Relaxed structures from a DFT study of As on Ge's site next to N on O's site in GeO2 (P42/mnm)

They can include metastable forms, forms that only their symmetry keeps from distorting, and reference structures, such as a clean host or a free molecule. Many lattices were held, and may come from another functional. Learned potentials proposed many of the starting structures, and made any amorphous part.

A supercell with the defect (1 As, 47 Ge, 1 N and 95 O atoms), relaxed in r2SCAN:
144
Lattice="0 8.8233 8.6103 8.8233 0 -8.6103 0 8.8233 -8.6103" pbc="T T T"
O 7.48 7.469 -14.355
Ge 8.821 8.821 -14.352
Ge 6.623 6.612 -12.917
O 7.972 9.686 -12.92
Ge 8.813 4.422 -11.479
O 7.491 7.464 -11.494
Ge 4.446 8.789 -11.464
Ge 8.817 8.817 -11.483
O 5.757 10.204 -11.495
O 7.483 11.892 -11.483
Ge 6.618 11.027 -10.057
O 7.956 5.278 -10.047
Ge 6.573 6.661 -10.037
N 5.258 7.977 -10.019
O 3.539 9.696 -10.001
O 7.958 9.675 -10.043
O 5.269 12.38 -10.043
O 7.966 14.092 -10.042
As 4.446 8.789 -8.654
O 7.471 3.064 -8.609
Ge 4.416 4.412 -8.608
Ge 8.813 4.422 -8.619
O 5.781 5.727 -8.587
O 3.052 7.502 -8.595
O 7.508 7.453 -8.587
Ge 8.822 8.819 -8.608
O 5.733 10.183 -8.595
O 7.467 11.876 -8.613
O 7.964 0.857 -7.175
Ge 6.614 2.205 -7.175
O 5.261 3.548 -7.169
O 3.551 5.273 -7.175
O 7.975 5.26 -7.166
Ge 2.197 6.617 -7.168
Ge 6.644 6.591 -7.178
O 0.854 7.965 -7.176
O 5.262 7.973 -7.203
O 3.581 9.654 -7.236
O 7.962 9.684 -7.175
Ge 2.189 11.046 -7.186
Ge 6.618 11.038 -7.168
O 5.27 12.381 -7.176
O 7.97 14.088 -7.177
Ge 6.617 15.441 -7.175
O 1.366 10.162 -5.754
O 3.073 11.869 -5.754
O 5.761 1.351 -5.74
O 3.063 3.06 -5.736
O 7.476 3.063 -5.742
Ge 4.407 4.413 -5.74
O 1.351 5.762 -5.737
O 5.755 5.771 -5.745
O 3.067 7.48 -5.744
O 7.464 7.48 -5.745
Ge 4.413 8.822 -5.743
Ge 8.821 8.828 -5.74
O 5.755 10.168 -5.744
O 7.473 11.884 -5.737
Ge 4.414 13.238 -5.742
O 5.766 14.578 -5.744
O 3.564 0.847 -4.286
Ge 2.214 2.198 -4.298
Ge 6.618 2.214 -4.309
O 0.859 3.553 -4.299
O 5.271 3.567 -4.309
O 3.552 5.272 -4.305
O 7.967 5.268 -4.308
Ge 2.206 6.621 -4.302
Ge 6.619 6.616 -4.307
O 0.866 7.971 -4.31
O 5.269 7.966 -4.311
O 3.555 9.679 -4.314
O 7.962 9.683 -4.305
Ge 2.208 11.027 -4.308
Ge 6.614 11.028 -4.302
O 0.862 12.373 -4.31
O 5.264 12.369 -4.31
O 3.549 14.086 -4.31
O 7.97 14.088 -4.313
O 5.277 16.781 -4.32
O 3.066 3.059 -2.863
Ge 4.411 4.412 -2.87
O 1.349 5.765 -2.87
O 5.761 5.762 -2.871
O 3.065 7.477 -2.87
O 7.473 7.474 -2.871
Ge 4.412 8.823 -2.87
O 1.348 10.172 -2.872
O 5.758 10.17 -2.87
O 3.063 11.886 -2.872
O 7.47 11.886 -2.87
Ge 0.001 13.234 -2.869
Ge 4.417 13.241 -2.873
O 1.343 14.575 -2.873
O 5.771 14.567 -2.884
O 3.03 16.301 -2.885
Ge 2.192 2.22 -1.428
O 0.851 3.56 -1.436
O 3.554 5.272 -1.436
Ge 2.202 6.621 -1.434
Ge 6.617 6.618 -1.436
O 0.861 7.972 -1.436
O 5.269 7.966 -1.436
O 3.555 9.68 -1.436
O 7.963 9.68 -1.436
Ge 2.207 11.028 -1.436
Ge 6.614 11.032 -1.434
O 0.857 12.378 -1.432
O 5.262 12.374 -1.436
O 3.56 14.1 -1.433
Ge 2.208 15.44 -1.447
O 0.855 16.789 -1.433
O 1.335 1.358 0.003
O 3.054 3.077 0.004
Ge 4.413 4.417 0
O 1.348 5.764 0.001
O 5.761 5.762 -0.001
O 3.063 7.475 0
O 7.473 7.474 -0.001
Ge 4.412 8.823 0.002
Ge 8.817 8.822 0
O 1.348 10.172 0.001
O 5.759 10.171 -0.001
O 3.063 11.887 0.001
Ge 0.001 13.234 0
O 1.358 14.591 -0.003
O 0.853 3.559 1.431
O 3.555 5.271 1.436
Ge 2.206 6.621 1.435
O 0.864 7.974 1.441
O 5.268 7.966 1.436
O 3.555 9.679 1.439
Ge 2.209 11.026 1.436
O 0.858 12.377 1.435
Ge 0.005 4.407 2.873
O 1.348 5.759 2.868
O 3.061 7.474 2.87
Ge 4.412 8.822 2.878
O 1.351 10.172 2.875
Ge 0.005 13.23 2.873
Ge 2.198 6.617 4.301
O 0.844 7.964 4.302
Ge 0 8.823 5.741
O 1.352 10.169 5.747
